Relaxed structures from a DFT study of one impact of a neutral 25 eV Ar atom on bare Si0.5Ge0.5(100), with buckled dimers (p(2×2)); incident along the normal, aimed at a point 0.1 Å from the middle of the widest gap between the top atoms, on a line that passes 0.51 Å from Ge 2.9 Å below the top and 1.52 Å from Ge 4.3 Å below the top

They can include metastable forms, forms that only their symmetry keeps from distorting, and reference structures, such as a clean host or a free molecule. Many lattices were held, and may come from another functional. Learned potentials proposed many of the starting structures, and made any amorphous part.

A slab after an impact (56 Ge, 32 H and 56 Si atoms), relaxed in r2SCAN with the first 64 atoms held:
144
Lattice="11.0667 11.0667 0 -11.0667 11.0667 0 0 0 23.5" pbc="T T F"
H -0.809 1.954 2.036
H 0.807 3.582 2.037
H -3.584 4.721 2.046
H 1.93 4.685 2.029
H -1.934 6.326 2.044
H 3.584 6.371 2
H -6.343 7.488 2.036
H -0.83 7.505 2.044
H 4.724 7.489 2.036
H -4.725 9.119 2.042
H 0.831 9.102 2.049
H 6.342 9.119 2.042
H -9.139 10.234 2.016
H -3.599 10.225 2.018
H 1.928 10.234 2.016
H 7.467 10.225 2.018
H -7.469 11.909 2.015
H -1.946 11.907 2.006
H 3.598 11.909 2.015
H 9.121 11.907 2.006
H -6.363 12.983 2.021
H -0.809 13.021 2.036
H 4.704 12.983 2.021
H 0.807 14.649 2.037
H -4.695 14.666 2.016
H 6.372 14.666 2.016
H -3.584 15.788 2.046
H 1.93 15.752 2.029
H -1.934 17.393 2.044
H 3.584 17.437 2
H -0.83 18.571 2.044
H 0.831 20.168 2.049
Si 0 2.767 2.959
Si -2.767 5.533 2.959
Ge 2.767 5.533 2.959
Si -5.533 8.3 2.959
Si 0 8.3 2.959
Si 5.533 8.3 2.959
Ge -8.3 11.067 2.959
Ge -2.767 11.067 2.959
Ge 2.767 11.067 2.959
Ge 8.3 11.067 2.959
Ge -5.533 13.833 2.959
Si 0 13.833 2.959
Ge 5.533 13.833 2.959
Si -2.767 16.6 2.959
Ge 2.767 16.6 2.959
Si 0 19.367 2.959
Si 1.383 1.383 4.343
Ge -1.383 4.15 4.343
Si 4.15 4.15 4.343
Si -4.15 6.917 4.343
Si 1.383 6.917 4.343
Si 6.917 6.917 4.343
Ge -6.917 9.683 4.343
Ge -1.383 9.683 4.343
Ge 4.15 9.683 4.343
Ge 9.683 9.683 4.343
Ge -4.15 12.45 4.343
Si 1.383 12.45 4.343
Ge 6.917 12.45 4.343
Ge -1.383 15.217 4.343
Si 4.15 15.217 4.343
Si 1.383 17.983 4.343
Si 2.733 2.818 5.654
Si 0.02 5.535 5.688
Ge 2.767 8.248 5.749
Si -2.828 8.33 5.676
Si 8.253 8.331 5.677
Si -5.519 11.063 5.712
Si 5.533 11.059 5.715
Si 2.708 13.903 5.662
Ge -5.525 16.583 5.721
Si 0.049 16.594 5.693
Ge 5.542 16.574 5.737
Ge 2.767 19.324 5.744
Ge 0.012 0.024 5.767
Ge 0.009 11.08 5.774
Ge -2.721 13.781 5.788
Ge 8.342 13.782 5.796
Ge -1.504 6.854 6.953
Ge 4.022 12.417 6.96
Ge -6.957 12.475 6.971
Ge -1.409 17.99 6.957
Si 1.353 9.595 7.07
Si -9.656 9.669 7.056
Si 6.883 15.12 7.082
Si -4.125 15.193 7.052
Si 1.37 15.232 7.134
Si -1.324 1.383 7.234
Ge 1.385 4.173 7.158
Ge -6.874 6.921 7.235
Ge 4.183 6.894 7.237
Ge -4.159 9.702 7.169
Ge 6.902 9.694 7.164
Si -1.318 12.462 7.238
Si -8.302 11.059 8.325
Si -2.787 16.612 8.301
Si -2.866 5.481 8.361
Ge -0.098 8.212 8.405
Si 2.692 10.992 8.358
Ge 5.446 13.742 8.44
Ge -5.535 13.842 8.432
Ge -0.01 19.374 8.42
Si 0.038 2.759 8.589
Si 2.771 5.536 8.641
Si -5.511 8.339 8.641
Si 5.552 8.315 8.615
Si 0.062 13.856 8.563
Ge 2.755 16.583 8.632
Ge -2.701 11.076 8.653
Ge 8.368 11.058 8.655
Ge -1.384 4.299 9.811
Si -6.967 9.823 9.813
Si 4.14 9.833 9.778
Si -9.615 12.34 9.807
Si 1.525 12.456 9.849
Ge -1.409 15.347 9.806
Si -4.074 17.901 9.794
Si -4.006 6.948 9.867
Ge 1.58 7.119 10.046
Si -1.36 9.561 9.967
Si -1.46 20.553 10.013
Ge 4.011 4.013 10.054
Ge -4.021 12.622 10.083
Ge 7.115 12.646 10.092
Ge 4.13 15.116 10.052
Ge 1.519 18.174 10.072
Si 4.958 11.889 10.544
Si -4.811 4.917 10.619
Si -0.582 6.422 10.562
Si 0.714 10.424 10.563
Si -6.182 11.865 10.612
Si -4.902 15.864 10.595
Si -0.646 17.45 10.612
Si 0.624 21.374 10.592
Ge -3.069 3.446 11.535
Ge -2.333 7.877 11.485
Ge -8.62 8.947 11.506
Ge 2.485 8.992 11.457
Ge -7.997 13.255 11.515
Ge 3.193 13.296 11.524
Ge -3.112 14.467 11.533
Ge -2.457 18.841 11.471
